Relaxed structures from a DFT study of SiBr4 adsorbed on TiN(111), with a full layer of NH in the places of the next N

They can include metastable forms and reference structures, such as a clean host or a free molecule. Learned potentials proposed many of the starting structures, and made any amorphous part.

A slab (Br4H12N48O12SiTi48), relaxed in r2SCAN+rVV10 with the first 48 atoms held:
125
Lattice="10.3475 0 0 -5.1737 8.9612 0 0 0 31" pbc="T T F"
O 1.725 0 5
O 6.898 0 5
O -0.862 1.494 5
O 4.311 1.494 5
O 1.725 2.987 5
O 6.898 2.987 5
O -0.862 4.481 5
O 4.311 4.481 5
O -3.449 5.974 5
O 1.725 5.974 5
O -0.862 7.468 5
O 4.311 7.468 5
Ti 3.449 0 5.95
Ti 8.623 0 5.95
Ti 0.862 1.494 5.95
Ti 6.036 1.494 5.95
Ti -1.725 2.987 5.95
Ti 3.449 2.987 5.95
Ti 0.862 4.481 5.95
Ti 6.036 4.481 5.95
Ti -1.725 5.974 5.95
Ti 3.449 5.974 5.95
Ti -4.311 7.468 5.95
Ti 0.862 7.468 5.95
N 0 0 7.17
N 5.174 0 7.17
N 2.587 1.494 7.17
N 7.761 1.494 7.17
N 0 2.987 7.17
N 5.174 2.987 7.17
N -2.587 4.481 7.17
N 2.587 4.481 7.17
N 0 5.974 7.17
N 5.174 5.974 7.17
N -2.587 7.468 7.17
N 2.587 7.468 7.17
Ti 1.725 0 8.389
Ti 6.898 0 8.389
Ti -0.862 1.494 8.389
Ti 4.311 1.494 8.389
Ti 1.725 2.987 8.389
Ti 6.898 2.987 8.389
Ti -0.862 4.481 8.389
Ti 4.311 4.481 8.389
Ti -3.449 5.974 8.389
Ti 1.725 5.974 8.389
Ti -0.862 7.468 8.389
Ti 4.311 7.468 8.389
N 3.449 0 9.611
N 8.623 0 9.611
N 0.862 1.494 9.611
N 6.036 1.494 9.61
N -1.725 2.987 9.61
N 3.449 2.987 9.611
N 0.862 4.481 9.61
N 6.036 4.481 9.611
N -1.725 5.975 9.611
N 3.449 5.974 9.61
N -4.311 7.468 9.611
N 0.862 7.468 9.61
Ti 0.001 0.001 10.835
Ti 5.174 0.001 10.834
Ti 2.587 1.494 10.835
Ti 7.762 1.494 10.834
Ti 0.001 2.988 10.834
Ti 5.174 2.988 10.835
Ti -2.586 4.482 10.835
Ti 2.587 4.482 10.834
Ti 0.001 5.976 10.833
Ti 5.174 5.975 10.834
Ti -2.586 7.469 10.835
Ti 2.588 7.468 10.833
N 6.898 0 12.05
N 1.725 0 12.053
N -0.862 1.494 12.052
N 4.311 1.493 12.052
N 1.725 2.987 12.051
N 6.898 2.987 12.05
N -0.862 4.481 12.05
N 4.311 4.481 12.05
N -3.449 5.975 12.052
N 1.725 5.974 12.05
N -0.862 7.468 12.051
N 4.311 7.468 12.051
Ti 3.451 0.005 13.288
Ti 8.624 0.003 13.285
Ti 0.864 1.497 13.288
Ti 6.037 1.498 13.286
Ti -1.723 2.989 13.286
Ti 3.451 2.992 13.285
Ti 0.865 4.485 13.284
Ti 6.039 4.485 13.286
Ti -1.722 5.977 13.285
Ti 3.451 5.978 13.284
Ti -4.309 7.471 13.288
Ti 0.865 7.471 13.283
N -0.001 0.001 14.357
N 5.174 -0.001 14.352
N 2.588 1.495 14.357
N 7.758 1.493 14.351
N 0.001 2.988 14.353
N 5.174 2.99 14.352
N -2.584 4.48 14.352
N 2.588 4.482 14.355
N 0.001 5.974 14.355
N 5.173 5.976 14.353
N -2.586 7.467 14.357
N 2.586 7.469 14.355
H 2.586 1.492 15.372
H 7.755 1.477 15.366
H -0.012 2.998 15.367
H 5.163 2.982 15.366
H 2.585 4.472 15.37
H 7.761 4.474 15.366
H -0.006 5.963 15.37
H 5.155 5.952 15.367
H -2.588 7.453 15.372
H 2.58 7.462 15.37
H 0.015 8.946 15.366
H 5.161 8.952 15.372
Br 5.448 1.434 17.803
Br 8.906 2.465 17.803
Br 6.284 4.941 17.801
Si 6.88 2.946 18.553
Br 6.88 2.947 20.756

A slab (Br4H12N48O12SiTi48), relaxed in r2SCAN+rVV10 with the first 48 atoms held:
125
Lattice="10.3475 0 0 -5.1737 8.9612 0 0 0 31" pbc="T T F"
O 1.725 0 5
O 6.898 0 5
O -0.862 1.494 5
O 4.311 1.494 5
O 1.725 2.987 5
O 6.898 2.987 5
O -0.862 4.481 5
O 4.311 4.481 5
O -3.449 5.974 5
O 1.725 5.974 5
O -0.862 7.468 5
O 4.311 7.468 5
Ti 3.449 0 5.95
Ti 8.623 0 5.95
Ti 0.862 1.494 5.95
Ti 6.036 1.494 5.95
Ti -1.725 2.987 5.95
Ti 3.449 2.987 5.95
Ti 0.862 4.481 5.95
Ti 6.036 4.481 5.95
Ti -1.725 5.974 5.95
Ti 3.449 5.974 5.95
Ti -4.311 7.468 5.95
Ti 0.862 7.468 5.95
N 0 0 7.17
N 5.174 0 7.17
N 2.587 1.494 7.17
N 7.761 1.494 7.17
N 0 2.987 7.17
N 5.174 2.987 7.17
N -2.587 4.481 7.17
N 2.587 4.481 7.17
N 0 5.974 7.17
N 5.174 5.974 7.17
N -2.587 7.468 7.17
N 2.587 7.468 7.17
Ti 1.725 0 8.389
Ti 6.898 0 8.389
Ti -0.862 1.494 8.389
Ti 4.311 1.494 8.389
Ti 1.725 2.987 8.389
Ti 6.898 2.987 8.389
Ti -0.862 4.481 8.389
Ti 4.311 4.481 8.389
Ti -3.449 5.974 8.389
Ti 1.725 5.974 8.389
Ti -0.862 7.468 8.389
Ti 4.311 7.468 8.389
N 3.449 0 9.611
N 8.623 0 9.611
N 0.863 1.494 9.611
N 6.036 1.494 9.611
N -1.724 2.988 9.61
N 3.449 2.987 9.611
N 0.863 4.481 9.611
N 6.036 4.481 9.61
N -1.724 5.975 9.611
N 3.449 5.974 9.611
N -4.312 7.468 9.61
N 0.862 7.468 9.611
Ti 0.001 0.002 10.835
Ti 5.174 0.001 10.835
Ti 2.587 1.494 10.835
Ti 7.762 1.495 10.834
Ti 0.001 2.987 10.835
Ti 5.174 2.989 10.833
Ti -2.587 4.481 10.833
Ti 2.587 4.48 10.834
Ti 0 5.975 10.835
Ti 5.175 5.975 10.833
Ti -2.588 7.469 10.834
Ti 2.588 7.469 10.835
N -0.862 4.481 12.05
N 1.725 0.001 12.052
N 6.899 0 12.051
N -0.862 1.494 12.052
N 4.311 1.494 12.05
N 1.724 2.987 12.052
N 6.898 2.989 12.05
N 4.312 4.481 12.051
N -3.45 5.974 12.05
N 1.724 5.975 12.051
N -0.862 7.468 12.051
N 4.312 7.468 12.05
Ti 3.45 0.002 13.287
Ti 8.624 0.006 13.287
Ti 0.864 1.497 13.288
Ti 6.038 1.498 13.282
Ti -1.721 2.993 13.284
Ti 3.453 2.988 13.284
Ti 0.866 4.485 13.287
Ti 6.038 4.484 13.287
Ti -1.723 5.978 13.282
Ti 3.451 5.978 13.282
Ti -4.312 7.472 13.284
Ti 0.864 7.472 13.292
N 5.176 0.002 14.352
N 10.346 0 14.358
N 2.589 1.493 14.358
N 7.761 1.497 14.35
N 0.001 2.99 14.358
N 5.175 2.987 14.356
N -2.586 4.482 14.356
N 2.589 4.48 14.351
N -0.001 5.976 14.352
N 5.173 5.975 14.356
N -2.588 7.468 14.351
N 2.587 7.467 14.352
H 5.165 0.006 15.366
H 2.59 1.483 15.373
H 7.741 1.498 15.365
H -0.007 2.987 15.373
H 5.172 2.97 15.371
H -2.586 4.479 15.371
H 2.6 4.477 15.365
H -0.015 5.956 15.366
H 5.161 5.967 15.371
H -2.596 7.44 15.365
H 2.596 7.455 15.366
H 5.163 8.947 15.373
Br 7.412 0.068 17.792
Br 1.511 5.495 17.79
Br -1.187 7.892 17.789
Si 0.853 7.472 18.538
Br 0.852 7.471 20.741

A slab (Br4H12N48O12SiTi48), relaxed in rev-vdW-DF2 with the first 48 atoms held:
125
Lattice="10.362 0 0 -5.181 8.9737 0 0 0 31.0434" pbc="T T F"
O 1.727 0 5.007
O 6.908 0 5.007
O -0.863 1.496 5.007
O 4.317 1.496 5.007
O 1.727 2.991 5.007
O 6.908 2.991 5.007
O -0.863 4.487 5.007
O 4.317 4.487 5.007
O -3.454 5.982 5.007
O 1.727 5.982 5.007
O -0.863 7.479 5.007
O 4.317 7.479 5.007
Ti 3.454 0 5.958
Ti 8.635 0 5.958
Ti 0.863 1.496 5.958
Ti 6.045 1.496 5.958
Ti -1.727 2.991 5.958
Ti 3.454 2.991 5.958
Ti 0.863 4.487 5.958
Ti 6.045 4.487 5.958
Ti -1.727 5.982 5.958
Ti 3.454 5.982 5.958
Ti -4.317 7.479 5.958
Ti 0.863 7.479 5.958
N 0 0 7.18
N 5.181 0 7.18
N 2.591 1.496 7.18
N 7.772 1.496 7.18
N 0 2.991 7.18
N 5.181 2.991 7.18
N -2.591 4.487 7.18
N 2.591 4.487 7.18
N 0 5.982 7.18
N 5.181 5.982 7.18
N -2.591 7.479 7.18
N 2.591 7.479 7.18
Ti 1.727 0 8.401
Ti 6.908 0 8.401
Ti -0.863 1.496 8.401
Ti 4.317 1.496 8.401
Ti 1.727 2.991 8.401
Ti 6.908 2.991 8.401
Ti -0.863 4.487 8.401
Ti 4.317 4.487 8.401
Ti -3.454 5.982 8.401
Ti 1.727 5.982 8.401
Ti -0.863 7.479 8.401
Ti 4.317 7.479 8.401
N 3.454 0.001 9.623
N 8.634 0.001 9.623
N 0.864 1.496 9.623
N 6.044 1.496 9.624
N -1.727 2.992 9.624
N 3.455 2.992 9.623
N 0.864 4.487 9.623
N 6.045 4.487 9.624
N -1.727 5.982 9.623
N 3.454 5.984 9.623
N -4.317 7.479 9.623
N 0.863 7.479 9.623
Ti 0 0.002 10.848
Ti 5.183 0.002 10.849
Ti 2.592 1.498 10.848
Ti 0 2.993 10.849
Ti 2.592 4.489 10.85
Ti 0.001 5.984 10.85
Ti 5.182 5.983 10.849
Ti -2.589 7.479 10.848
Ti 2.59 7.48 10.85
Ti 7.772 1.497 10.85
Ti 5.183 2.994 10.85
Ti -2.589 4.487 10.85
N 1.727 0.001 12.064
N 6.908 0.001 12.068
N -0.864 1.497 12.066
N 4.319 1.497 12.066
N 1.727 2.993 12.066
N 6.908 2.992 12.069
N -0.863 4.487 12.068
N 4.318 4.488 12.068
N -3.454 5.982 12.066
N 1.727 5.983 12.068
N -0.863 7.479 12.066
N 4.317 7.478 12.066
Ti 3.455 0.004 13.299
Ti 8.637 0.003 13.3
Ti 0.865 1.498 13.299
Ti 6.045 1.498 13.305
Ti -1.724 2.994 13.305
Ti 3.455 2.994 13.3
Ti 0.865 4.49 13.302
Ti 6.046 4.491 13.305
Ti -1.725 5.986 13.3
Ti 3.456 5.986 13.302
Ti -4.315 7.482 13.299
Ti 0.865 7.481 13.302
N 5.181 0.001 14.379
N 2.588 1.497 14.373
N 7.774 1.496 14.383
N 0 2.992 14.379
N 5.18 2.991 14.383
N -2.59 4.49 14.383
N 2.59 4.487 14.381
N 0 5.984 14.381
N 5.182 5.984 14.379
N -2.588 7.481 14.373
N 2.592 7.479 14.381
N -5.179 8.972 14.373
H 10.356 0.001 15.397
H 2.595 1.488 15.397
H 7.77 1.482 15.408
H 0.018 2.972 15.403
H 5.169 2.987 15.408
H -2.589 4.487 15.408
H 2.589 4.475 15.405
H -0.009 5.977 15.406
H 5.177 6.002 15.403
H -2.6 7.465 15.397
H 2.59 7.476 15.406
H -0.026 8.955 15.403
Br 3.717 0.731 17.867
Br 0.102 1.354 17.868
Br -3.812 6.884 17.872
Si -3.451 8.972 18.634
Br 1.731 0.002 20.863

A slab (Br4H12N48O12SiTi48), relaxed in vdW-DF2 with the first 48 atoms held:
125
Lattice="10.6041 0 0 -5.3021 9.1834 0 0 0 31.7688" pbc="T T F"
O 1.768 0 5.124
O 7.069 0 5.124
O -0.883 1.531 5.124
O 4.418 1.531 5.124
O 1.768 3.061 5.124
O 7.069 3.061 5.124
O -0.883 4.592 5.124
O 4.418 4.592 5.124
O -3.535 6.122 5.124
O 1.768 6.122 5.124
O -0.883 7.653 5.124
O 4.418 7.653 5.124
Ti 3.534 0 6.098
Ti 8.837 0 6.098
Ti 0.883 1.531 6.098
Ti 6.186 1.531 6.098
Ti -1.768 3.061 6.098
Ti 3.534 3.061 6.098
Ti 0.883 4.592 6.098
Ti 6.186 4.592 6.098
Ti -1.768 6.122 6.098
Ti 3.534 6.122 6.098
Ti -4.418 7.653 6.098
Ti 0.883 7.653 6.098
N 0 0 7.348
N 5.302 0 7.348
N 2.651 1.531 7.348
N 7.953 1.531 7.348
N 0 3.061 7.348
N 5.302 3.061 7.348
N -2.651 4.592 7.348
N 2.651 4.592 7.348
N 0 6.122 7.348
N 5.302 6.122 7.348
N -2.651 7.653 7.348
N 2.651 7.653 7.348
Ti 1.768 0 8.597
Ti 7.069 0 8.597
Ti -0.883 1.531 8.597
Ti 4.418 1.531 8.597
Ti 1.768 3.061 8.597
Ti 7.069 3.061 8.597
Ti -0.883 4.592 8.597
Ti 4.418 4.592 8.597
Ti -3.535 6.122 8.597
Ti 1.768 6.122 8.597
Ti -0.883 7.653 8.597
Ti 4.418 7.653 8.597
N 3.535 0.001 9.847
N 8.836 0.001 9.847
N 0.884 1.531 9.846
N 6.186 1.531 9.848
N -1.767 3.061 9.848
N 3.535 3.062 9.847
N 0.884 4.592 9.847
N 6.186 4.592 9.848
N -1.767 6.122 9.847
N 3.535 6.123 9.847
N -4.418 7.653 9.846
N 0.884 7.653 9.847
Ti 0 0.001 11.099
Ti 5.304 0.002 11.101
Ti 2.652 1.533 11.099
Ti 7.953 1.532 11.102
Ti 0 3.064 11.101
Ti 5.304 3.064 11.102
Ti -2.65 4.592 11.102
Ti 2.652 4.594 11.102
Ti 0.001 6.123 11.102
Ti 5.302 6.123 11.101
Ti -2.65 7.654 11.099
Ti 2.651 7.654 11.102
N 1.767 0 12.34
N 7.069 0.001 12.347
N -0.884 1.532 12.344
N 4.42 1.532 12.344
N 1.767 3.062 12.343
N 7.069 3.062 12.348
N -0.884 4.592 12.347
N 4.419 4.592 12.346
N -3.535 6.121 12.344
N 1.768 6.123 12.347
N -0.883 7.653 12.343
N 4.418 7.652 12.343
Ti 3.536 0.003 13.614
Ti 8.839 0.004 13.616
Ti 0.886 1.534 13.615
Ti 6.187 1.533 13.622
Ti -1.765 3.065 13.622
Ti 3.536 3.064 13.616
Ti 0.885 4.595 13.621
Ti 6.187 4.596 13.622
Ti -1.766 6.126 13.616
Ti 3.537 6.126 13.621
Ti -4.416 7.657 13.615
Ti 0.885 7.657 13.621
N 5.301 0.001 14.691
N 2.648 1.531 14.682
N 7.956 1.53 14.696
N 0.001 3.061 14.691
N 5.3 3.06 14.696
N -2.652 4.595 14.696
N 2.651 4.591 14.694
N -0.001 6.124 14.694
N 5.303 6.124 14.691
N -2.649 7.656 14.682
N 2.653 7.654 14.694
N -5.301 9.181 14.682
H -0.006 0.01 15.702
H 2.662 1.522 15.702
H 7.959 1.519 15.716
H 0.016 3.033 15.711
H 5.289 3.055 15.716
H -2.651 4.598 15.716
H 2.652 4.579 15.714
H -0.012 6.12 15.714
H 5.312 6.146 15.711
H -2.663 7.64 15.702
H 2.655 7.657 15.714
H -0.033 9.177 15.711
Br 3.803 0.799 18.213
Br 0.056 1.356 18.214
Br -3.857 7.016 18.215
Si -3.534 9.179 19.007
Br -3.534 9.18 21.289
